Relaxed structures: P63/mmc Nb2AlC(0001) on P63/mmc Nb2GaC(0001)

1 cell of Nb2AlC(0001) on 1 of Nb2GaC(0001), with [1-210] along [11-20]; the film is strained by +0.9% and +0.9% in the plane and −0.8% along its normal. The learned potential PET-MAD placed the film on the substrate, for up to three pairs of terminations. DFT then relaxed up to 6 Å on each side of the interface, with the rest of the substrate held and the rest of the film rigid, and the same atoms of each slab alone.

The interface (2 Al, 4 C, 2 Ga and 8 Nb atoms), relaxed in r2SCAN+rVV10:
16
Lattice="3.1261 0 0 -1.5631 2.7073 0 0 0 38.4" pbc="T T F"
Ga 0.003 1.801 6.501
Nb 1.561 0.902 8.603
C 1.56 2.707 9.827
Nb -0.003 1.805 11.053
Ga 1.563 0.902 13.215
Nb -0.006 1.809 15.38
C 3.123 0.003 16.625
Nb 1.569 0.9 17.846
Nb -0.007 1.817 20.343
C 0.004 0.005 21.568
Nb 1.571 0.905 22.818
Al 0.002 1.811 25.046
Nb 1.566 0.909 27.263
C 0.002 0.006 28.501
Nb 0.004 1.809 29.726
Al 1.57 0.913 31.924

The strained slab of P63/mmc Nb2AlC(0001) alone (2 Al, 2 C and 4 Nb atoms), relaxed in r2SCAN+rVV10:
8
Lattice="3.1261 0 0 -1.5631 2.7073 0 0 0 25.6" pbc="T T F"
Nb 0.013 1.818 7.014
C 0.022 0.008 8.168
Nb 1.587 0.909 9.423
Al 0.017 1.816 11.669
Nb 1.58 0.913 13.886
C 0.017 0.011 15.124
Nb 0.018 1.814 16.349
Al 1.585 0.918 18.547

The interface (2 Al, 4 C, 2 Ga and 8 Nb atoms), relaxed in r2SCAN+rVV10:
16
Lattice="3.1261 0 0 -1.5631 2.7073 0 0 0 38.4" pbc="T T F"
Ga 0.003 1.801 6.688
Nb 1.561 0.902 8.79
C 1.56 2.707 10.014
Nb -0.003 1.805 11.24
Ga 1.563 0.902 13.402
Nb -0.007 1.81 15.561
C 3.124 0.003 16.783
Nb 1.564 0.904 18.007
Al -0.009 1.813 20.228
Nb 1.566 0.905 22.452
C -0.003 0.006 23.678
Nb -0.009 1.815 24.905
Al 1.559 0.909 27.125
Nb -0.001 1.815 29.349
C -0.001 0.008 30.575
Nb 1.561 0.911 31.74

The strained slab of P63/mmc Nb2AlC(0001) alone (2 Al, 2 C and 4 Nb atoms), relaxed in r2SCAN+rVV10:
8
Lattice="3.1261 0 0 -1.5631 2.7073 0 0 0 25.6" pbc="T T F"
Al -0.009 1.817 7.052
Nb 1.565 0.907 9.258
C -0.002 0.007 10.486
Nb -0.006 1.815 11.713
Al 1.559 0.909 13.933
Nb -0.001 1.815 16.157
C 0 0.008 17.383
Nb 1.562 0.911 18.548

The interface (2 Al, 4 C, 2 Ga and 8 Nb atoms), relaxed in r2SCAN+rVV10:
16
Lattice="3.1261 0 0 -1.5631 2.7073 0 0 0 38.4" pbc="T T F"
Nb 0.003 1.804 6.711
C -1.56 2.706 7.874
Nb 1.567 0.903 9.085
Ga 0 1.805 11.247
Nb 1.564 0.903 13.397
C -0.001 0.001 14.614
Nb -0.003 1.807 15.832
Ga 1.567 0.901 17.997
Nb -0.005 1.809 20.154
C 0 0.002 21.38
Nb 1.567 0.902 22.604
Al -0.003 1.808 24.836
Nb 1.56 0.905 27.054
C 3.123 0.003 28.292
Nb -0.002 1.806 29.517
Al 1.565 0.91 31.715
